Relaxed structures from a DFT study of these cases:
- (1-ethyl-1,4-cyclohexadiene)(ethylbenzene)ruthenium adsorbed on a full inhibitor layer of acetylacetone (enol) (bound by Hacac → C5H7O2* + ½ H2; 2.5 per nm²) on bare Ru(0001)
- the reaction [C5H7O2]* + Ru(PhEt)(Et-chd) → [C5H7O2]Ru(PhEt)* + Et-chd (Ru(PhEt)(Et-chd) = (1-ethyl-1,4-cyclohexadiene)(ethylbenzene)ruthenium) at a full inhibitor layer of acetylacetone (enol) (bound by Hacac → C5H7O2* + ½ H2; 2.5 per nm²) on bare Ru(0001)
- the reaction Ru(PhEt)(Et-chd) → Ru(PhEt)* + Et-chd* (Ru(PhEt)(Et-chd) = (1-ethyl-1,4-cyclohexadiene)(ethylbenzene)ruthenium) at a full inhibitor layer of acetylacetone (enol) (bound by Hacac → C5H7O2* + ½ H2; 2.5 per nm²) on bare Ru(0001)
- (1-ethyl-1,4-cyclohexadiene)(ethylbenzene)ruthenium adsorbed on a full inhibitor layer of acetylacetone (enol) (bound by Hacac → C5H7O2* + ½ H2; 2.5 per nm²), less one molecule per cell, on bare Ru(0001)
- the reaction [C5H7O2]* + Ru(PhEt)(Et-chd) → [C5H7O2]Ru(PhEt)* + Et-chd (Ru(PhEt)(Et-chd) = (1-ethyl-1,4-cyclohexadiene)(ethylbenzene)ruthenium) at a full inhibitor layer of acetylacetone (enol) (bound by Hacac → C5H7O2* + ½ H2; 2.5 per nm²), less one molecule per cell, on bare Ru(0001)
- the reaction Ru(PhEt)(Et-chd) → Ru(PhEt)* + Et-chd* (Ru(PhEt)(Et-chd) = (1-ethyl-1,4-cyclohexadiene)(ethylbenzene)ruthenium) at a full inhibitor layer of acetylacetone (enol) (bound by Hacac → C5H7O2* + ½ H2; 2.5 per nm²), less one molecule per cell, on bare Ru(0001)

They can include metastable forms and reference structures, such as a clean host or a free molecule. Learned potentials proposed many of the starting structures, and made any amorphous part.

A slab (C31H43O6Ru101), relaxed in r2SCAN+rVV10 with the first 50 atoms held:
181
Lattice="13.485 0 0 -6.7425 11.6784 0 0 0 30" pbc="T T F"
Ru 0 1.557 6
Ru 2.697 1.557 6
Ru 5.394 1.557 6
Ru 8.091 1.557 6
Ru 10.788 1.557 6
Ru -1.349 3.893 6
Ru 1.348 3.893 6
Ru 4.045 3.893 6
Ru 6.742 3.893 6
Ru 9.439 3.893 6
Ru -2.697 6.229 6
Ru 0 6.229 6
Ru 2.697 6.229 6
Ru 5.394 6.229 6
Ru 8.091 6.229 6
Ru -4.046 8.564 6
Ru -1.349 8.564 6
Ru 1.348 8.564 6
Ru 4.045 8.564 6
Ru 6.742 8.564 6
Ru -5.394 10.9 6
Ru -2.697 10.9 6
Ru 0 10.9 6
Ru 2.697 10.9 6
Ru 5.394 10.9 6
Ru 1.348 0.779 8.126
Ru 4.045 0.779 8.126
Ru 6.742 0.779 8.126
Ru 9.439 0.779 8.126
Ru 12.136 0.779 8.126
Ru 0 3.114 8.126
Ru 2.697 3.114 8.126
Ru 5.394 3.114 8.126
Ru 8.091 3.114 8.126
Ru 10.788 3.114 8.126
Ru -1.349 5.45 8.126
Ru 1.348 5.45 8.126
Ru 4.045 5.45 8.126
Ru 6.742 5.45 8.126
Ru 9.439 5.45 8.126
Ru -2.697 7.786 8.126
Ru 0 7.786 8.126
Ru 2.697 7.786 8.126
Ru 5.394 7.786 8.126
Ru 8.091 7.786 8.126
Ru -4.046 10.121 8.126
Ru -1.349 10.121 8.126
Ru 1.348 10.121 8.126
Ru 4.045 10.121 8.126
Ru 6.742 10.121 8.126
Ru -1.345 3.894 10.248
Ru 1.355 3.896 10.242
Ru 4.043 3.895 10.242
Ru 2.707 6.22 10.247
Ru 5.397 6.228 10.238
Ru -1.353 8.568 10.247
Ru 1.352 8.571 10.246
Ru -2.703 10.906 10.249
Ru 0.011 10.911 10.24
Ru 2.715 10.905 10.226
Ru 0.003 1.554 10.255
Ru 2.691 1.555 10.252
Ru 5.391 1.563 10.251
Ru 8.099 1.551 10.26
Ru 10.787 1.553 10.253
Ru 6.746 3.893 10.251
Ru 9.439 3.899 10.257
Ru -2.71 6.229 10.253
Ru 0.008 6.218 10.26
Ru 8.093 6.242 10.263
Ru -4.053 8.559 10.255
Ru 4.044 8.559 10.273
Ru 6.744 8.567 10.28
Ru -5.399 10.902 10.251
Ru 5.383 10.905 10.259
Ru 1.329 0.813 12.295
Ru 4.025 0.812 12.289
Ru 6.694 0.772 12.29
Ru 12.163 0.777 12.293
Ru 0.009 3.088 12.289
Ru 2.701 3.082 12.28
Ru 5.376 3.098 12.266
Ru 8.084 3.108 12.319
Ru 10.84 3.107 12.279
Ru -1.333 5.433 12.274
Ru 6.748 5.424 12.279
Ru -2.654 7.782 12.299
Ru -0.012 7.789 12.253
Ru 2.674 7.804 12.304
Ru 5.375 7.775 12.326
Ru -4.032 10.147 12.299
Ru -1.353 10.132 12.257
Ru 1.313 10.097 12.313
Ru 4.066 10.131 12.29
Ru 6.695 10.156 12.316
Ru 4.089 5.377 12.432
Ru 9.478 5.426 12.355
Ru 1.302 5.453 12.369
Ru 8.067 7.822 12.424
Ru 9.495 0.807 12.463
O 6.767 0.594 14.391
C 4.83 5.826 14.423
O 2.584 7.542 14.406
O -2.771 7.745 14.421
C 8.188 9.018 14.444
O -4.134 9.801 14.449
H 6.65 10.594 14.446
C 1.057 11.43 14.436
C 9.367 1.724 14.451
O 8.255 2.613 14.505
H 6.907 5.12 14.476
C 3.49 5.343 14.526
C 9.793 5.552 14.521
C 2.342 6.228 14.455
C -3.857 6.97 14.47
O 5.054 7.227 14.518
H -3.377 9.101 14.537
C 0.832 10.025 14.45
C 9.126 0.319 14.557
H 7.464 1.981 14.561
H 10.968 3.193 14.641
C 1.014 5.736 14.555
H 4.107 7.6 14.591
C 8.335 7.611 14.579
H -0.189 9.734 14.704
H 4.135 0.208 14.777
H 1.668 0.585 14.828
H -2.693 5.263 14.844
H 0.256 6.465 14.838
H 3.33 4.346 14.923
H 1.593 9.388 14.888
H 0.887 4.751 14.99
C 5.952 5.042 15.031
H 9.002 4.974 14.992
H 7.517 7.063 15.023
H 3.157 11.369 14.986
C 10.552 2.31 15.148
H 5.694 3.983 15.064
C 7.032 9.744 15.055
H 11.348 1.57 15.209
H 6.209 9.064 15.255
C 3.72 0.989 15.414
H -0.021 2.765 15.356
C 2.316 1.199 15.453
H 6.153 5.399 16.05
H 7.378 10.215 15.985
H 5.664 1.642 16.125
C 4.596 1.799 16.189
H 10.255 2.628 16.155
H -1.806 10.062 16.194
C 1.749 2.139 16.335
C 0.26 2.347 16.336
H -0.216 1.361 16.369
H -4.137 9.693 16.92
H -0.142 8.384 17.02
C 4.047 2.734 17.08
C 2.635 2.861 17.194
C -1.455 10.106 17.231
H -0.619 10.815 17.246
H -1.367 3.287 17.4
H 0.109 4.244 17.386
Ru 3.116 0.728 17.513
C -0.28 3.225 17.453
H -1.771 7.988 17.585
H 4.691 3.323 17.722
C -0.964 8.721 17.657
C -3.92 10.283 17.806
H 2.23 3.547 17.926
C -2.573 10.61 18.099
H -0.014 2.825 18.434
H -5.955 10.313 18.512
H -0.607 8.73 18.69
C -4.943 10.412 18.912
C 2.072 0.167 19.316
C -2.302 11.062 19.524
C 3.414 0.492 19.631
H 1.259 0.805 19.646
H -1.29 11.468 19.6
H -4.837 9.675 19.728
H 3.644 1.39 20.194
H -2.4 10.267 20.284

A slab (C31H43O6Ru101), relaxed in r2SCAN+rVV10 with the first 50 atoms held:
181
Lattice="13.485 0 0 -6.7425 11.6784 0 0 0 30" pbc="T T F"
Ru 0 1.557 6
Ru 2.697 1.557 6
Ru 5.394 1.557 6
Ru 8.091 1.557 6
Ru 10.788 1.557 6
Ru -1.349 3.893 6
Ru 1.348 3.893 6
Ru 4.045 3.893 6
Ru 6.742 3.893 6
Ru 9.439 3.893 6
Ru -2.697 6.229 6
Ru 0 6.229 6
Ru 2.697 6.229 6
Ru 5.394 6.229 6
Ru 8.091 6.229 6
Ru -4.046 8.564 6
Ru -1.349 8.564 6
Ru 1.348 8.564 6
Ru 4.045 8.564 6
Ru 6.742 8.564 6
Ru -5.394 10.9 6
Ru -2.697 10.9 6
Ru 0 10.9 6
Ru 2.697 10.9 6
Ru 5.394 10.9 6
Ru 1.348 0.779 8.126
Ru 4.045 0.779 8.126
Ru 6.742 0.779 8.126
Ru 9.439 0.779 8.126
Ru 12.136 0.779 8.126
Ru 0 3.114 8.126
Ru 2.697 3.114 8.126
Ru 5.394 3.114 8.126
Ru 8.091 3.114 8.126
Ru 10.788 3.114 8.126
Ru -1.349 5.45 8.126
Ru 1.348 5.45 8.126
Ru 4.045 5.45 8.126
Ru 6.742 5.45 8.126
Ru 9.439 5.45 8.126
Ru -2.697 7.786 8.126
Ru 0 7.786 8.126
Ru 2.697 7.786 8.126
Ru 5.394 7.786 8.126
Ru 8.091 7.786 8.126
Ru -4.046 10.121 8.126
Ru -1.349 10.121 8.126
Ru 1.348 10.121 8.126
Ru 4.045 10.121 8.126
Ru 6.742 10.121 8.126
Ru -1.345 3.894 10.248
Ru 1.355 3.897 10.242
Ru 4.043 3.895 10.242
Ru 2.707 6.22 10.247
Ru 5.396 6.228 10.238
Ru -1.353 8.568 10.247
Ru 1.351 8.571 10.246
Ru -2.703 10.905 10.248
Ru 0.011 10.911 10.24
Ru 2.715 10.904 10.226
Ru 0.003 1.553 10.255
Ru 2.691 1.555 10.252
Ru 5.391 1.563 10.251
Ru 8.098 1.551 10.26
Ru 10.787 1.553 10.254
Ru 6.746 3.892 10.251
Ru 9.439 3.899 10.258
Ru -2.709 6.228 10.252
Ru 0.008 6.218 10.26
Ru 8.093 6.241 10.263
Ru -4.052 8.559 10.255
Ru 4.045 8.559 10.273
Ru 6.744 8.567 10.281
Ru -5.399 10.902 10.252
Ru 5.383 10.905 10.259
Ru 1.329 0.814 12.295
Ru 4.026 0.812 12.288
Ru 6.693 0.773 12.29
Ru 12.162 0.779 12.293
Ru 0.008 3.088 12.289
Ru 2.701 3.082 12.28
Ru 5.375 3.098 12.266
Ru 8.084 3.108 12.319
Ru 10.84 3.107 12.279
Ru -1.333 5.433 12.274
Ru 6.748 5.424 12.278
Ru -2.654 7.782 12.298
Ru -0.012 7.789 12.253
Ru 2.675 7.804 12.304
Ru 5.374 7.774 12.326
Ru -4.031 10.147 12.298
Ru -1.353 10.132 12.258
Ru 1.311 10.097 12.315
Ru 4.064 10.132 12.29
Ru 6.695 10.156 12.32
Ru 4.089 5.376 12.433
Ru 9.479 5.426 12.356
Ru 1.302 5.454 12.369
Ru 8.068 7.818 12.417
Ru 9.495 0.807 12.462
O 6.763 0.596 14.393
C 4.831 5.826 14.424
O 2.588 7.546 14.407
O -2.774 7.747 14.421
C 8.19 9.024 14.44
O -4.131 9.802 14.446
H 6.634 10.59 14.417
C 1.051 11.43 14.437
C 9.364 1.721 14.451
O 8.253 2.611 14.505
H 6.906 5.12 14.481
C 3.49 5.346 14.527
C 9.787 5.554 14.524
C 2.343 6.233 14.456
C -3.862 6.973 14.47
O 5.056 7.228 14.517
H -3.376 9.097 14.534
C 0.823 10.025 14.452
C 9.121 0.317 14.556
H 7.461 1.98 14.562
H 10.965 3.189 14.641
C 1.014 5.743 14.554
H 4.108 7.601 14.59
C 8.331 7.617 14.574
H -0.199 9.735 14.705
H 4.125 0.212 14.788
H 1.657 0.608 14.823
H -2.701 5.264 14.848
H 0.258 6.474 14.836
H 3.328 4.349 14.926
H 1.583 9.386 14.889
H 0.885 4.758 14.989
C 5.95 5.042 15.035
H 8.993 4.978 14.992
H 7.511 7.072 15.018
C 7.031 9.753 15.04
H 3.152 11.366 14.984
C 10.55 2.306 15.147
H 5.692 3.983 15.068
H 11.345 1.565 15.207
H -0.017 2.784 15.329
H 6.215 9.071 15.261
C 3.711 0.994 15.424
C 2.307 1.214 15.455
H 7.379 10.252 15.954
H 6.149 5.399 16.054
H 5.653 1.627 16.151
C 4.586 1.797 16.206
H 10.254 2.622 16.156
C 1.744 2.165 16.327
C 0.256 2.384 16.32
H -1.738 10.131 16.251
H -0.227 1.403 16.37
H -4.095 9.697 16.883
C 4.04 2.725 17.104
H -0.09 8.453 17.126
C 2.626 2.87 17.2
H -1.368 3.366 17.349
H 0.121 4.301 17.337
C -1.435 10.154 17.304
C -0.283 3.289 17.416
H -0.608 10.869 17.373
Ru 3.084 0.732 17.516
H -1.744 8.024 17.585
C -0.952 8.764 17.723
H 4.684 3.304 17.755
C -3.924 10.281 17.781
H 2.22 3.556 17.932
C -2.596 10.631 18.131
H -0.035 2.902 18.407
H 7.499 10.264 18.407
H -0.656 8.749 18.774
C -4.993 10.382 18.846
C 1.977 0.14 19.267
C 3.3 0.488 19.638
H 1.139 0.761 19.565
C -2.392 11.077 19.569
H -4.904 9.643 19.662
H -1.393 11.501 19.691
H 3.489 1.387 20.216
H -2.508 10.276 20.32

A slab (C31H43O6Ru101), relaxed in r2SCAN+rVV10 with the first 50 atoms held:
181
Lattice="13.485 0 0 -6.7425 11.6784 0 0 0 30" pbc="T T F"
Ru 0 1.557 6
Ru 2.697 1.557 6
Ru 5.394 1.557 6
Ru 8.091 1.557 6
Ru 10.788 1.557 6
Ru -1.349 3.893 6
Ru 1.348 3.893 6
Ru 4.045 3.893 6
Ru 6.742 3.893 6
Ru 9.439 3.893 6
Ru -2.697 6.229 6
Ru 0 6.229 6
Ru 2.697 6.229 6
Ru 5.394 6.229 6
Ru 8.091 6.229 6
Ru -4.046 8.564 6
Ru -1.349 8.564 6
Ru 1.348 8.564 6
Ru 4.045 8.564 6
Ru 6.742 8.564 6
Ru -5.394 10.9 6
Ru -2.697 10.9 6
Ru 0 10.9 6
Ru 2.697 10.9 6
Ru 5.394 10.9 6
Ru 1.348 0.779 8.126
Ru 4.045 0.779 8.126
Ru 6.742 0.779 8.126
Ru 9.439 0.779 8.126
Ru 12.136 0.779 8.126
Ru 0 3.114 8.126
Ru 2.697 3.114 8.126
Ru 5.394 3.114 8.126
Ru 8.091 3.114 8.126
Ru 10.788 3.114 8.126
Ru -1.349 5.45 8.126
Ru 1.348 5.45 8.126
Ru 4.045 5.45 8.126
Ru 6.742 5.45 8.126
Ru 9.439 5.45 8.126
Ru -2.697 7.786 8.126
Ru 0 7.786 8.126
Ru 2.697 7.786 8.126
Ru 5.394 7.786 8.126
Ru 8.091 7.786 8.126
Ru -4.046 10.121 8.126
Ru -1.349 10.121 8.126
Ru 1.348 10.121 8.126
Ru 4.045 10.121 8.126
Ru 6.742 10.121 8.126
Ru 5.4 1.553 10.247
Ru 8.097 1.555 10.245
Ru 10.784 1.56 10.237
Ru -1.354 3.89 10.237
Ru 4.041 3.893 10.245
Ru 6.743 3.895 10.242
Ru -2.712 6.228 10.245
Ru 0.011 6.219 10.249
Ru 2.706 6.223 10.243
Ru 5.401 6.227 10.239
Ru 8.083 6.238 10.25
Ru -1.353 8.569 10.243
Ru 1.349 8.572 10.245
Ru -5.409 10.899 10.242
Ru -2.7 10.901 10.246
Ru 0.009 10.91 10.235
Ru 2.713 10.905 10.226
Ru -0.004 1.553 10.253
Ru 2.702 1.557 10.282
Ru 1.351 3.898 10.258
Ru 9.439 3.894 10.262
Ru -4.055 8.547 10.259
Ru 4.044 8.561 10.273
Ru 6.744 8.561 10.285
Ru 5.392 10.91 10.256
Ru -0.005 7.771 12.239
Ru 1.313 0.732 12.339
Ru 4.147 0.728 12.345
Ru 6.761 0.812 12.336
Ru 9.448 0.765 12.28
Ru -0.023 3.102 12.311
Ru 5.42 3.105 12.278
Ru 8.089 3.107 12.277
Ru 10.774 3.085 12.289
Ru 2.698 3.196 12.325
Ru -1.335 5.446 12.259
Ru 6.756 5.403 12.281
Ru 9.47 5.41 12.339
Ru -2.651 7.777 12.283
Ru 2.666 7.824 12.307
Ru 5.369 7.776 12.329
Ru -4.045 10.126 12.295
Ru -1.315 10.147 12.297
Ru 1.325 10.128 12.335
Ru 4.025 10.137 12.286
Ru 6.711 10.138 12.291
Ru 12.14 0.805 12.445
Ru 4.096 5.384 12.444
Ru 1.303 5.459 12.365
Ru 8.062 7.843 12.472
Ru 2.764 1.531 14.101
H -1.076 10.023 14.147
C 0.089 9.955 14.179
C -1.098 2.055 14.339
H -0.07 2.49 14.365
C 2.274 6.277 14.448
C -3.745 6.888 14.438
O 2.499 7.594 14.416
O -2.693 7.704 14.388
O 6.908 0.63 14.452
C 12.419 0.624 14.536
C 3.424 5.394 14.523
C 9.944 5.479 14.458
C 0.954 5.752 14.532
C 4.77 5.855 14.45
O 4.996 7.255 14.523
C 8.188 8.843 14.482
O -4.188 9.721 14.503
H 6.371 10.056 14.527
H 6.825 5.127 14.588
C 8.429 7.453 14.59
H 4.059 7.641 14.59
H -3.394 9.092 14.562
H -2.513 5.226 14.691
H 0.303 9.029 14.716
H -0.082 0.229 14.763
H 0.17 6.457 14.808
H 10.341 0.234 14.902
H 10.44 2.917 14.902
H 3.249 4.391 14.894
C 0.481 11.141 14.919
H 0.848 4.759 14.958
H 9.209 4.876 14.984
H 7.661 6.84 15.037
H 5.591 4.015 15.148
C 5.86 5.071 15.117
C 6.988 9.413 15.164
C 11.466 2.825 15.293
C 11.307 0.079 15.411
H -1.633 3.839 15.397
H 7.538 1.61 15.527
H 6.34 8.606 15.494
H 4.649 10.678 15.556
H -2.622 11.458 15.794
H 7.299 10.003 16.031
H -5.114 11.603 15.996
C 3.646 0.714 16.069
H 6.021 5.44 16.139
C 2.234 0.8 16.176
C 1.08 11.074 16.213
H 5.502 1.747 16.436
O 7.886 1.748 16.461
C 4.424 1.805 16.504
C 11.32 0.837 16.704
H 0.562 2.036 16.738
C 1.645 1.985 16.668
C 11.397 2.169 16.657
H 1.265 10.104 16.652
C 8.063 0.523 16.952
C 3.823 2.936 17.028
C 2.422 3.051 17.105
H 10.385 4.799 17.074
H 0.811 4.441 17.265
H 4.438 3.761 17.369
H 2.401 5.156 17.449
H 11.277 0.307 17.651
C 1.799 4.278 17.705
H 9.302 3.604 17.781
C 11.405 3.048 17.87
H -1.122 3.582 17.924
C 10.277 4.083 17.891
C 8.447 0.507 18.387
H 9.237 1.234 18.574
H 2.028 11.196 18.702
H 11.355 2.418 18.765
H 10.288 4.645 18.826
H 7.581 0.801 18.989
C 1.668 4.166 19.226
H 1.043 3.312 19.495
H 1.218 5.067 19.647
H 2.645 4.022 19.69

A slab (C23H31O6Ru101), relaxed in r2SCAN+rVV10 with the first 50 atoms held:
161
Lattice="13.485 0 0 -6.7425 11.6784 0 0 0 30" pbc="T T F"
Ru 0 1.557 6
Ru 2.697 1.557 6
Ru 5.394 1.557 6
Ru 8.091 1.557 6
Ru 10.788 1.557 6
Ru -1.349 3.893 6
Ru 1.348 3.893 6
Ru 4.045 3.893 6
Ru 6.742 3.893 6
Ru 9.439 3.893 6
Ru -2.697 6.229 6
Ru 0 6.229 6
Ru 2.697 6.229 6
Ru 5.394 6.229 6
Ru 8.091 6.229 6
Ru -4.046 8.564 6
Ru -1.349 8.564 6
Ru 1.348 8.564 6
Ru 4.045 8.564 6
Ru 6.742 8.564 6
Ru -5.394 10.9 6
Ru -2.697 10.9 6
Ru 0 10.9 6
Ru 2.697 10.9 6
Ru 5.394 10.9 6
Ru 1.348 0.779 8.126
Ru 4.045 0.779 8.126
Ru 6.742 0.779 8.126
Ru 9.439 0.779 8.126
Ru 12.136 0.779 8.126
Ru 0 3.114 8.126
Ru 2.697 3.114 8.126
Ru 5.394 3.114 8.126
Ru 8.091 3.114 8.126
Ru 10.788 3.114 8.126
Ru -1.349 5.45 8.126
Ru 1.348 5.45 8.126
Ru 4.045 5.45 8.126
Ru 6.742 5.45 8.126
Ru 9.439 5.45 8.126
Ru -2.697 7.786 8.126
Ru 0 7.786 8.126
Ru 2.697 7.786 8.126
Ru 5.394 7.786 8.126
Ru 8.091 7.786 8.126
Ru -4.046 10.121 8.126
Ru -1.349 10.121 8.126
Ru 1.348 10.121 8.126
Ru 4.045 10.121 8.126
Ru 6.742 10.121 8.126
Ru 2.687 1.547 10.245
Ru -0.004 1.553 10.222
Ru 5.399 1.56 10.231
Ru -1.345 3.895 10.245
Ru 1.348 3.894 10.243
Ru 4.043 3.896 10.248
Ru 5.395 6.22 10.237
Ru -1.351 8.569 10.25
Ru 1.35 8.572 10.244
Ru 0.01 10.913 10.243
Ru 2.711 10.905 10.226
Ru 8.102 1.551 10.261
Ru 10.781 1.555 10.253
Ru 6.743 3.895 10.253
Ru 9.439 3.9 10.258
Ru -2.704 6.224 10.252
Ru 0.01 6.216 10.26
Ru 2.71 6.217 10.251
Ru 8.091 6.238 10.262
Ru -4.051 8.555 10.252
Ru 4.041 8.558 10.266
Ru 6.748 8.568 10.277
Ru -5.398 10.906 10.257
Ru -2.706 10.91 10.255
Ru 5.382 10.906 10.255
Ru 4.004 0.78 12.302
Ru 6.691 0.785 12.297
Ru 12.184 0.769 12.288
Ru 0.008 3.077 12.275
Ru 2.689 3.083 12.274
Ru 5.377 3.093 12.26
Ru 8.085 3.112 12.319
Ru 10.843 3.108 12.277
Ru -1.327 5.425 12.275
Ru 6.741 5.419 12.283
Ru -2.64 7.774 12.287
Ru -0.016 7.785 12.254
Ru 2.674 7.812 12.295
Ru 5.375 7.779 12.312
Ru -4.031 10.143 12.337
Ru -1.359 10.135 12.269
Ru 1.306 10.102 12.318
Ru 4.075 10.131 12.286
Ru 6.685 10.145 12.303
Ru 1.353 0.761 12.357
Ru 9.479 5.429 12.359
Ru 1.306 5.459 12.373
Ru 8.053 7.812 12.411
Ru 9.501 0.807 12.461
Ru 4.09 5.368 12.483
O 6.812 0.676 14.409
C 9.434 1.747 14.449
C 4.857 5.897 14.438
O 2.607 7.623 14.402
O -4.244 9.768 14.439
C 1.084 11.491 14.446
O 8.33 2.645 14.511
C 9.736 5.542 14.535
C 1.032 5.825 14.546
C 2.367 6.312 14.467
C -3.975 6.94 14.468
O 5.075 7.302 14.488
O -2.839 7.731 14.496
C 8.088 9.016 14.467
C 0.823 10.09 14.456
Ru 2.685 0.233 14.614
C 9.166 0.347 14.563
H 7.532 2.014 14.581
H 2.302 3.093 14.631
H 11.057 3.197 14.629
H 6.903 5.112 14.554
C 3.515 5.435 14.573
C 8.245 7.601 14.571
H 4.124 7.672 14.564
H -3.188 8.684 14.588
H -0.209 9.834 14.705
H 4.702 2.303 14.814
H 0.282 6.572 14.806
H 6.748 10.679 14.816
H -2.751 5.286 14.881
H 1.563 9.432 14.898
H 0.879 4.86 15.02
H 8.952 4.931 14.969
H 7.422 7.049 14.993
H 3.188 11.377 14.979
C 10.637 2.318 15.139
H 3.371 4.486 15.066
C 5.956 5.134 15.119
H 6.041 9.061 15.113
H 11.428 1.568 15.184
C 6.939 9.664 15.182
C 2.576 2.257 15.271
H 5.662 4.095 15.253
C 3.92 1.809 15.382
H 0.509 1.86 15.833
C 1.541 1.551 15.945
H 6.166 5.576 16.101
H 5.274 0.331 16.187
C 4.251 0.675 16.177
H 10.359 2.633 16.153
H 7.218 9.745 16.241
H -1.753 9.52 16.279
C 1.882 0.435 16.731
C -3.519 11.643 16.83
H -5.648 11.544 17.209
H -4.059 9.656 17.321
C -1.909 9.717 17.34
C -3.264 10.364 17.583
H -1.088 10.347 17.686
H -1.843 8.765 17.868
H -3.392 10.567 18.653
